Relaxed structures from a DFT study of Ti(OiPr)4 adsorbed on a free monolayer of MoS2, with one top S in 16 missing

They can include metastable forms and reference structures, such as a clean host or a free molecule. Learned potentials proposed many of the starting structures, and made any amorphous part.

A slab (C12H28Mo16O4S31Ti), relaxed in r2SCAN+rVV10 with the first atom held:
92
Lattice="12.6927 0 0 -6.3464 10.9922 0 0 0 27" pbc="T T F"
S 1.587 0.916 5.052
S 11.076 0.914 5.048
S 7.891 6.422 5.049
S -3.197 9.2 5.048
S 6.331 9.175 5.001
S 4.746 0.935 5.101
S 7.91 0.933 5.099
S -0.013 3.678 5.076
S 3.167 3.676 5.093
S 6.328 3.676 5.103
S 9.492 3.676 5.086
S -1.605 6.43 5.068
S 1.577 6.428 5.076
S 4.766 6.423 5.055
S -0.016 9.191 5.087
S 3.164 9.197 5.053
Mo -0.016 1.817 6.606
Mo 3.152 1.838 6.645
Mo 9.508 1.837 6.637
Mo -1.607 4.595 6.628
Mo 1.575 4.594 6.636
Mo 4.75 4.606 6.648
Mo 7.909 4.606 6.643
Mo -3.218 7.36 6.602
Mo -0.015 7.351 6.624
Mo 3.185 7.36 6.611
Mo 6.33 7.399 6.57
Mo -4.824 10.065 6.568
Mo -1.616 10.093 6.645
Mo 1.582 10.092 6.643
Mo 4.792 10.064 6.567
Mo 6.328 1.848 6.661
S 1.526 0.861 8.164
S 4.729 0.925 8.209
S 7.93 0.926 8.206
S 11.133 0.863 8.156
S -0.019 3.659 8.174
S 3.153 3.682 8.201
S 6.332 3.692 8.212
S 9.508 3.679 8.19
S -1.618 6.445 8.161
S 1.586 6.442 8.174
S 4.784 6.505 8.165
S 7.88 6.505 8.162
S -3.277 9.169 8.153
S -0.018 9.168 8.193
S 3.243 9.174 8.166
H 6.503 9.736 9.725
H 6.262 0.006 10.444
H -2.909 5.393 10.385
H 6.681 7.518 10.794
C 6.596 9.675 10.821
O -1.774 9.978 10.891
O -3.151 7.315 10.973
H 5.048 8.177 11.002
H -0.146 0.783 11.113
O -4.729 9.841 11.136
H -0.737 6.277 11.184
H 4.754 10.75 11.153
C -2.867 5.974 11.317
C 6.099 8.31 11.269
H 0.546 8.785 11.346
C -0.595 10.615 11.34
C 5.806 10.813 11.444
Ti -3.174 9.025 11.557
H 4.725 1.481 11.705
H 7.774 5.521 11.808
C -1.465 5.875 11.891
C 0.32 9.612 12.023
H -1.206 4.835 12.101
C 5.398 0.802 12.231
C 8.763 5.44 12.262
H 1.26 10.085 12.318
H 6.198 8.211 12.354
H 6.296 1.353 12.518
H 8.951 4.39 12.494
H 5.872 10.764 12.533
H -1.4 6.448 12.82
H -0.165 9.209 12.916
H 4.9 0.449 13.138
H 8.769 6.011 13.194
O -2.967 8.994 13.335
H 2.011 0.166 14.015
H -5.367 9.75 14.289
C -3.28 9.383 14.654
C -4.495 10.293 14.66
H -2.411 9.938 15.038
H -4.358 7.588 15.153
H -2.612 7.488 15.445
C -3.484 8.141 15.505
H -4.708 10.644 15.672
H -3.645 8.413 16.549

A slab (C12H28Mo16O4S31Ti), relaxed in r2SCAN+rVV10 with the first atom held:
92
Lattice="12.6927 0 0 -6.3464 10.9922 0 0 0 27" pbc="T T F"
S 1.587 0.916 5.052
S 7.892 6.421 5.041
S 6.328 9.175 5
S 4.747 0.933 5.108
S 7.91 0.933 5.105
S 11.074 0.913 5.053
S -0.01 3.676 5.075
S 3.168 3.675 5.097
S 6.325 3.672 5.102
S 9.493 3.669 5.082
S -1.601 6.43 5.07
S 1.574 6.429 5.083
S 4.765 6.422 5.055
S -3.197 9.202 5.05
S -0.018 9.187 5.096
S 3.162 9.197 5.056
Mo -0.017 1.817 6.608
Mo 3.151 1.837 6.649
Mo 9.509 1.836 6.644
Mo -1.607 4.59 6.623
Mo 1.575 4.593 6.639
Mo 4.751 4.607 6.65
Mo 7.911 4.604 6.637
Mo -0.017 7.348 6.637
Mo -3.218 7.358 6.597
Mo 3.186 7.359 6.613
Mo 6.333 7.397 6.567
Mo -4.827 10.065 6.566
Mo 1.581 10.093 6.648
Mo 4.792 10.064 6.57
Mo 6.329 1.849 6.666
Mo -1.618 10.092 6.65
S 7.882 6.496 8.146
S 1.522 0.86 8.162
S 4.731 0.925 8.217
S 7.929 0.927 8.213
S 11.136 0.86 8.166
S -0.021 3.658 8.174
S 3.154 3.683 8.203
S 6.334 3.697 8.212
S 9.509 3.686 8.187
S -1.63 6.43 8.163
S 1.59 6.439 8.179
S 4.791 6.507 8.168
S -3.287 9.167 8.161
S -0.017 9.17 8.203
S 3.241 9.174 8.165
H 5.903 9.232 9.706
H -1.797 8.199 10.295
H 8.024 3.104 10.549
O 6.815 7.783 10.783
C 6.125 9.014 10.763
H -4.746 10.169 10.759
O 7.885 5.063 11.043
H 10.277 3.938 11.142
H -0.866 6.06 11.139
H 4.221 8.065 11.112
H 0.162 0.102 11.219
C -5.687 10.126 11.31
C 8.151 3.732 11.444
H 0.26 7.401 11.403
C -1.817 7.982 11.372
C 4.818 8.88 11.525
H 4.238 9.804 11.46
Ti 7.963 6.748 11.725
C -0.712 6.99 11.688
O -3.07 7.409 11.663
H -0.721 9.776 11.849
C 9.588 3.606 11.921
H -2.482 9.97 11.888
H 6.127 3.395 12.1
C -1.66 9.292 12.125
H 9.823 2.569 12.174
H -5.465 9.944 12.365
C 7.141 3.291 12.489
H 5.022 8.662 12.577
H 7.304 2.247 12.764
H 9.749 4.225 12.809
H -0.697 6.766 12.757
H -1.655 9.113 13.203
H 7.23 3.91 13.385
O 7.475 6.71 13.456
H -4.029 8.95 14.321
H -2.749 6.727 14.475
H 6.932 8.978 14.706
C 7.836 7.019 14.787
H 9.085 5.272 15.011
C -4.802 8.527 14.968
C -3.536 6.354 15.135
H 7.045 6.61 15.431
H -4.569 8.785 16.003
H -3.256 6.565 16.169

A slab (C12H28Mo16O4S31Ti), relaxed in r2SCAN+rVV10 with the first atom held:
92
Lattice="12.6927 0 0 -6.3464 10.9922 0 0 0 27" pbc="T T F"
S 1.587 0.916 5.052
S 6.328 9.176 5.005
S 4.746 0.938 5.1
S 7.912 0.937 5.103
S 11.073 0.918 5.055
S -0.017 3.682 5.082
S 3.165 3.677 5.096
S 6.33 3.679 5.106
S 9.492 3.679 5.096
S -1.607 6.433 5.084
S 1.57 6.431 5.085
S 4.765 6.425 5.058
S 7.894 6.426 5.059
S -3.2 9.197 5.053
S -0.016 9.187 5.091
S 3.164 9.199 5.056
Mo -0.017 1.819 6.609
Mo 3.152 1.837 6.648
Mo 9.507 1.841 6.647
Mo -1.608 4.597 6.639
Mo 1.574 4.595 6.641
Mo 4.75 4.607 6.649
Mo -3.219 7.363 6.617
Mo -0.019 7.352 6.641
Mo 3.183 7.362 6.614
Mo 6.329 7.401 6.575
Mo -4.825 10.068 6.57
Mo -1.617 10.095 6.641
Mo 1.582 10.095 6.646
Mo 4.791 10.067 6.572
Mo 6.328 1.849 6.662
Mo 7.909 4.609 6.651
S 1.524 0.861 8.165
S 4.733 0.921 8.207
S 7.925 0.927 8.213
S 11.134 0.866 8.163
S -0.017 3.659 8.18
S 3.154 3.683 8.202
S 6.329 3.693 8.215
S 9.507 3.685 8.204
S -1.625 6.441 8.182
S 1.588 6.442 8.181
S 4.78 6.502 8.165
S 7.877 6.506 8.172
S -3.277 9.182 8.161
S -0.02 9.181 8.194
S 3.242 9.175 8.17
H 6.443 8.692 9.695
H -0.082 7.516 10.422
H 4.68 2.32 10.716
H -6.061 10.949 10.702
H 2.127 2.415 10.827
C 6.519 8.794 10.789
H 4.987 10.312 10.879
O -1.858 8.332 10.954
H 4.663 7.745 11.124
O -4.813 8.628 11.127
H 6.101 6.709 11.166
H 0.298 9.854 11.165
C 6.028 10.176 11.181
O 3.279 0.075 11.32
C -0.57 7.886 11.336
C 5.707 7.689 11.442
C 4.715 1.956 11.744
Ti -3.229 9.295 11.673
H 5.56 1.272 11.84
C 2.207 2.147 11.883
H -1.313 5.941 11.893
C 0.249 9.04 11.891
C 3.416 1.254 12.102
H 1.268 8.717 12.12
H 1.289 1.639 12.181
C -0.688 6.73 12.315
H 6.094 10.306 12.265
H 4.88 2.81 12.405
H 2.299 3.067 12.465
H 0.297 6.313 12.537
H 5.745 7.789 12.53
H -0.209 9.418 12.81
H 3.455 0.952 13.159
H -1.138 7.075 13.249
O -3.113 9.186 13.459
H 7.784 7.233 13.775
H -3.312 6.66 14.279
H 7.072 9.617 14.332
C -4.144 7.31 14.552
C -3.683 8.752 14.678
C -4.816 9.686 15.067
H -4.467 10.719 15.105
H -2.889 8.814 15.435
H 8.127 6.957 15.495
H -5.219 9.418 16.046

The free adsorbate (C12H28O4Ti), relaxed in r2SCAN+rVV10:
45
C12H28O4Ti
Ti -0.298 0.311 -0.701
C 3.302 0.191 -0.192
C 2.526 -0.85 -0.984
C 2.36 -2.148 -0.21
O 1.26 -0.338 -1.344
H 3.41 1.108 -0.771
H 2.768 0.423 0.733
H 4.296 -0.18 0.062
H 3.06 -1.059 -1.921
H 1.81 -1.958 0.716
H 1.804 -2.877 -0.8
H 3.332 -2.575 0.045
C -1.046 3.813 -0.065
C -0.356 3.276 -1.309
C 1.151 3.473 -1.256
O -0.665 1.908 -1.475
H -2.122 3.647 -0.127
H -0.665 3.296 0.819
H -0.863 4.883 0.05
H -0.752 3.796 -2.192
H 1.623 3.032 -2.134
H 1.404 4.535 -1.217
H 1.559 2.99 -0.364
C 0.701 0.245 3.288
C -0.527 0.38 2.403
C -1.45 -0.821 2.504
O -0.109 0.565 1.068
H 0.412 0.16 4.337
H 1.265 -0.648 3.01
H 1.351 1.113 3.175
H -1.081 1.283 2.698
H -0.913 -1.728 2.213
H -2.307 -0.704 1.84
H -1.811 -0.945 3.527
C -3.319 -2.495 -0.737
C -2.222 -1.962 -1.643
C -1.151 -3.003 -1.92
O -1.654 -0.817 -1.048
H -3.819 -3.347 -1.201
H -4.06 -1.721 -0.539
H -2.892 -2.819 0.215
H -2.67 -1.646 -2.596
H -1.575 -3.864 -2.44
H -0.354 -2.58 -2.534
H -0.715 -3.346 -0.978
